Relaxed structures from a DFT study of SiH4 adsorbed on Si-terminated Mo3Si(110)

They can include metastable forms and reference structures, such as a clean host or a free molecule. Learned potentials proposed many of the starting structures, and made any amorphous part.

A slab (H4Mo48Si25), relaxed in rev-vdW-DF2 with the first 32 atoms held:
77
Lattice="11.9807 0 0 -3.9936 11.2955 0 0 0 22.5" pbc="T T F"
Si 5.99 0 6
Si 9.984 1.412 6
Si 1.997 2.824 6
Si 5.99 4.236 6
Si -1.997 5.648 6
Si 1.997 7.06 6
Si 5.99 8.472 6
Si -1.997 9.884 6
Mo 0.499 0.706 6.865
Mo 3.494 0.706 6.865
Mo -0.499 3.53 6.865
Mo 8.486 3.53 6.865
Mo 4.493 6.354 6.865
Mo 7.488 6.354 6.865
Mo 0.499 9.178 6.865
Mo 3.494 9.178 6.865
Mo 7.987 0.706 7.729
Mo 5.99 2.118 7.729
Mo 3.994 3.53 7.729
Mo 1.997 4.942 7.729
Mo 0 6.354 7.729
Mo -1.997 7.766 7.729
Mo 7.987 9.178 7.729
Mo 5.99 10.589 7.729
Mo 1.498 2.118 8.594
Mo 10.483 2.118 8.594
Mo 6.489 4.942 8.594
Mo 9.485 4.942 8.594
Mo 2.496 7.766 8.594
Mo 5.491 7.766 8.594
Mo -1.498 10.589 8.594
Mo 1.498 10.589 8.594
Si 0.007 0.005 9.425
Si 3.987 1.406 9.442
Si 7.988 2.837 9.437
Si -0.001 4.223 9.437
Si 4 5.654 9.442
Si 7.979 7.055 9.425
Si 0.018 8.48 9.441
Si 3.975 9.875 9.441
Mo 9.416 0.617 10.313
Mo 6.514 0.808 10.321
Mo 5.408 3.468 10.316
Mo 2.579 3.592 10.316
Mo 1.473 6.252 10.321
Mo -1.43 6.443 10.313
Mo -2.554 9.091 10.318
Mo 6.546 9.265 10.318
Mo -0.021 2.095 11.14
Mo 9.983 3.53 11.149
Mo 8.007 4.966 11.14
Mo 1.992 0.689 11.162
Mo 5.994 6.371 11.162
Mo 3.998 7.774 11.169
Mo 1.996 9.178 11.173
Mo -0.006 10.582 11.169
Mo 7.55 2.205 12.077
Mo 0.436 4.855 12.077
Mo 8.442 7.701 12.1
Mo -0.446 7.817 12.117
Mo 4.439 10.539 12.117
Mo 7.531 10.655 12.1
Mo 4.393 2.036 12.252
Mo 3.593 5.024 12.251
Si 1.968 2.879 12.64
Si 6.019 4.181 12.64
Si 6.032 0.081 12.695
Si 9.932 1.348 12.685
Si -1.946 5.713 12.685
Si 1.954 6.98 12.695
Si 6.033 8.545 12.692
Si -2.04 9.811 12.692
H 4.503 1.938 14.073
H 3.483 5.122 14.072
Si 3.993 3.53 14.403
H 2.831 3.241 15.31
H 5.155 3.82 15.31

A slab (H4Mo48Si25), relaxed in rev-vdW-DF2 with the first 32 atoms held:
77
Lattice="11.9807 0 0 -3.9936 11.2955 0 0 0 22.5" pbc="T T F"
Si 5.99 0 6
Si 9.984 1.412 6
Si 1.997 2.824 6
Si 5.99 4.236 6
Si -1.997 5.648 6
Si 1.997 7.06 6
Si 5.99 8.472 6
Si -1.997 9.884 6
Mo 0.499 0.706 6.865
Mo 3.494 0.706 6.865
Mo -0.499 3.53 6.865
Mo 8.486 3.53 6.865
Mo 4.493 6.354 6.865
Mo 7.488 6.354 6.865
Mo 0.499 9.178 6.865
Mo 3.494 9.178 6.865
Mo 7.987 0.706 7.729
Mo 5.99 2.118 7.729
Mo 3.994 3.53 7.729
Mo 1.997 4.942 7.729
Mo 0 6.354 7.729
Mo -1.997 7.766 7.729
Mo 7.987 9.178 7.729
Mo 5.99 10.589 7.729
Mo 1.498 2.118 8.594
Mo 10.483 2.118 8.594
Mo 6.489 4.942 8.594
Mo 9.485 4.942 8.594
Mo 2.496 7.766 8.594
Mo 5.491 7.766 8.594
Mo -1.498 10.589 8.594
Mo 1.498 10.589 8.594
Si 0.004 0.006 9.443
Si 3.986 1.397 9.432
Si 8.002 2.829 9.441
Si -0.011 4.224 9.432
Si 4.001 5.659 9.43
Si 7.977 7.049 9.435
Si 0 8.487 9.441
Si 3.986 9.871 9.435
Mo 9.456 0.611 10.322
Mo 6.551 0.791 10.317
Mo 5.434 3.441 10.314
Mo 2.558 3.618 10.322
Mo 1.433 6.271 10.314
Mo -1.438 6.441 10.317
Mo -2.576 9.119 10.322
Mo 6.551 9.264 10.309
Mo 1.998 0.719 11.149
Mo 0.011 2.124 11.147
Mo 9.987 3.527 11.165
Mo 7.986 4.93 11.159
Mo 5.985 6.345 11.157
Mo 3.987 7.758 11.157
Mo 1.986 9.173 11.159
Mo -0.005 10.591 11.165
Mo 4.446 2.057 12.105
Mo 7.534 2.171 12.114
Mo 0.456 4.878 12.105
Mo 3.542 5.01 12.095
Mo 8.425 7.675 12.067
Mo -0.465 7.827 12.115
Mo 4.427 10.502 12.066
Mo 7.565 10.7 12.279
Si 6.031 0.061 12.686
Si 9.938 1.349 12.692
Si 2.034 2.877 12.696
Si 5.946 4.163 12.686
Si -1.954 5.707 12.686
Si 1.942 6.994 12.686
Si 6.043 8.547 12.664
Si -2.041 9.82 12.693
H 7.259 10.26 13.995
H 0.914 1.335 14.632
Si 0.065 0.124 14.887
H 10.866 0.548 15.704
H -3.129 10.463 15.715
